Relaxed structures: Im-3m Li(100) on P6/mmm YbSi2(11-20)

7 cells of Li(100) on 3 of YbSi2(11-20), with [02-1] along [1-101]; the film is strained by +4.2% and −1.1% in the plane and −2.1% along its normal. The learned potential PET-MAD placed the film on the substrate, for up to three pairs of terminations. DFT then relaxed up to 6 Å on each side of the interface, with the rest of the substrate held and the rest of the film rigid, and the same atoms of each slab alone.

The interface (Li49Si36Yb18), relaxed in r2SCAN+rVV10:
103
Lattice="4.191 6.9214 0 -8.382 6.9214 0 0 0 35.84" pbc="T T F"
Yb -4.191 3.473 7.004
Yb 0 3.473 7.004
Si -6.289 5.762 7.001
Si -2.098 5.762 7.001
Si 2.094 5.762 7.001
Si -6.287 8.11 7.006
Si -2.096 8.11 7.006
Si 2.095 8.11 7.006
Yb -4.191 10.395 7.004
Yb 0 0.011 9.034
Si -2.098 4.644 9.049
Si 2.093 4.644 9.049
Yb -4.192 6.932 9.034
Yb 0 6.932 9.034
Si -2.098 11.566 9.049
Si -2.099 2.3 9.053
Si -6.29 9.222 9.053
Si -2.099 9.222 9.053
Yb -4.191 3.467 11.108
Yb 0 3.467 11.108
Si -6.279 5.763 11.091
Si -2.088 5.763 11.091
Si 2.103 5.763 11.091
Si -6.286 8.088 11.09
Si -2.095 8.088 11.09
Si 2.096 8.088 11.09
Yb -4.191 10.388 11.108
Yb 0.01 0.021 13.102
Si -1.981 2.29 13.11
Si -2.197 4.603 13.078
Si 1.983 4.62 13.088
Yb -4.19 6.93 13.065
Yb 0.001 6.92 13.099
Si -6.191 9.228 13.096
Si -1.995 9.238 13.056
Si -2.206 11.541 13.059
Si -6.203 5.812 15.013
Si -2.172 8.051 15.014
Yb -0.011 10.368 15.027
Yb 0 3.472 15.114
Si -2.064 5.703 15.107
Si 2.143 5.773 15.089
Yb -4.192 10.409 15.054
Si 2.044 8.12 15.166
Si -6.297 8.177 15.163
Yb -8.298 6.882 16.805
Yb -4.193 6.924 16.836
Yb -0.078 6.928 16.87
Si -2.117 9.194 17.042
Si -2.07 11.573 17.039
Si -2.232 4.622 17.21
Si 2.09 4.751 17.218
Si -1.988 2.18 17.344
Si -6.244 9.255 17.344
Li -0.071 10.146 18.319
Li -4.107 10.616 18.334
Li -0.108 3.956 18.355
Li 2.169 6.738 18.967
Li -5.929 5.814 19.228
Li -2.322 7.989 19.205
Li 0.605 1.582 19.307
Li -2.846 5.285 19.817
Li -5.086 8.441 19.991
Li -1.961 2.248 20.103
Li 1.877 4.316 20.216
Li -0.132 7.187 20.7
Li -2.059 10.278 20.694
Li -3.996 12.918 20.728
Li -0.721 4.536 21.901
Li -5.435 5.938 22.043
Li 0.938 1.778 22.101
Li -2.733 7.616 22.097
Li 0.368 9.847 22.137
Li 2.197 6.812 22.249
Li -4.482 10.499 22.196
Li -1.413 2.28 23.838
Li 1.58 4.257 23.838
Li -3.209 5.246 23.838
Li -0.216 7.224 23.838
Li -5.006 8.213 23.838
Li -2.012 10.19 23.838
Li -3.808 13.156 23.838
Li 0.979 1.788 25.489
Li -0.817 4.754 25.489
Li -5.607 5.743 25.489
Li 2.177 6.732 25.489
Li -2.613 7.72 25.489
Li 0.38 9.698 25.489
Li -4.409 10.687 25.489
Li -1.416 2.288 27.116
Li 1.578 4.265 27.116
Li -3.212 5.254 27.116
Li -0.218 7.232 27.116
Li -5.008 8.22 27.116
Li -2.014 10.198 27.116
Li -3.81 13.164 27.116
Li 0.976 1.795 28.924
Li -0.82 4.761 28.924
Li -5.609 5.75 28.924
Li 2.174 6.739 28.924
Li -2.616 7.728 28.924
Li 0.378 9.705 28.924
Li -4.412 10.694 28.924

The strained slab of Im-3m Li(100) alone (Li49), relaxed in r2SCAN+rVV10:
49
Lattice="4.191 6.9214 0 -8.382 6.9214 0 0 0 24" pbc="T T F"
Li 0.989 1.784 6.927
Li -0.796 4.752 6.94
Li -5.593 5.741 6.942
Li 2.181 6.736 6.947
Li -2.607 7.723 6.929
Li 0.401 9.707 6.943
Li -4.399 10.713 6.931
Li -1.393 2.281 8.741
Li 1.598 4.25 8.732
Li -3.194 5.258 8.732
Li -0.212 7.231 8.737
Li -4.99 8.226 8.729
Li -2.006 10.192 8.73
Li -3.791 13.169 8.737
Li -0.797 4.755 10.346
Li -5.587 5.743 10.348
Li 2.188 6.721 10.344
Li 0.396 9.701 10.346
Li 0.999 1.788 10.355
Li -2.6 7.722 10.355
Li -4.392 10.693 10.351
Li -1.396 2.278 11.986
Li 1.597 4.255 11.986
Li -3.193 5.244 11.986
Li -0.199 7.222 11.986
Li -4.989 8.211 11.986
Li -1.995 10.188 11.986
Li -3.791 13.155 11.986
Li 0.996 1.786 13.637
Li -0.8 4.752 13.637
Li -5.59 5.741 13.637
Li 2.193 6.73 13.637
Li -2.596 7.718 13.637
Li 0.397 9.696 13.637
Li -4.393 10.685 13.637
Li -1.399 2.286 15.265
Li 1.595 4.264 15.265
Li -3.195 5.252 15.265
Li -0.201 7.23 15.265
Li -4.991 8.219 15.265
Li -1.998 10.196 15.265
Li -3.794 13.162 15.265
Li 0.993 1.793 17.073
Li -0.803 4.759 17.073
Li -5.593 5.748 17.073
Li 2.191 6.737 17.073
Li -2.599 7.726 17.073
Li 0.394 9.703 17.073
Li -4.395 10.692 17.073
